Relaxed surfaces of Hf3GeN (Cmcm)

Miller indices refer to the conventional cell with roughly a = 3.3 Å, b = 11.1 Å, c = 8.7 Å. A slab's termination, or an adsorbate's site, needn't be the most stable one. Unless it was free, the lattice is the bulk crystal's, which may come from another functional.

A (130) slab (6 Ge, 18 Hf and 6 N atoms), relaxed in RPBE:
30
Lattice="7.6356 0 0 0 8.6148 0 0 0 21.276" pbc="T T F"
Ge 2.09 6.461 7.296
Hf 7.374 4.811 7.908
Hf 4.732 6.461 7.9
Hf 7.374 8.112 7.908
Ge 0.765 2.154 8.09
N 5.208 0.001 8.154
N 5.208 4.306 8.154
Hf 3.048 0.478 8.457
Hf 3.048 3.829 8.457
Hf 5.675 2.154 8.638
Ge 7.31 6.461 10.025
Hf 2.434 6.461 10.135
N 2.923 0 10.638
N 2.923 4.307 10.638
Hf 5.153 4.801 10.558
Hf 5.153 8.121 10.558
Hf 0.694 0.494 10.718
Hf 0.694 3.814 10.718
Hf 3.412 2.154 11.141
Ge 6.172 2.154 11.251
Hf 0.172 6.461 12.638
Hf 2.798 4.785 12.819
Hf 2.798 8.137 12.819
N 0.639 4.309 13.122
N 0.639 8.614 13.122
Ge 5.082 6.461 13.186
Hf 6.108 0.503 13.368
Hf 1.115 2.154 13.376
Hf 6.108 3.804 13.368
Ge 3.756 2.154 13.98

A (130) slab with N added as an adsorbate (6 Ge, 18 Hf and 7 N atoms), relaxed in RPBE with the first 16 atoms held:
31
Lattice="7.6356 0 0 0 8.6148 0 0 0 21.276" pbc="T T F"
Ge 2.09 6.461 6.046
Hf 4.732 6.461 6.65
Hf 7.374 4.811 6.658
Hf 7.374 8.112 6.658
Ge 0.765 2.154 6.84
N 5.208 0.001 6.904
N 5.208 4.306 6.904
Hf 3.048 0.478 7.207
Hf 3.048 3.829 7.207
Hf 5.675 2.154 7.388
Ge 7.31 6.461 8.775
Hf 2.434 6.461 8.885
Hf 5.153 4.801 9.308
Hf 5.153 8.121 9.308
N 2.923 0 9.388
N 2.923 4.307 9.388
Hf 0.7 0.504 9.49
Hf 0.7 3.803 9.49
Hf 3.415 2.154 9.875
Ge 6.155 2.154 10.007
Hf 0.18 6.461 11.367
Hf 2.832 4.77 11.576
Hf 2.832 8.152 11.576
N 0.674 4.336 11.806
N 0.674 8.586 11.806
Ge 5.08 6.461 11.937
Hf 6.148 0.533 12.224
Hf 1.087 2.154 12.212
Hf 6.148 3.774 12.224
Ge 3.682 2.154 12.708
N 6.898 2.154 13.211
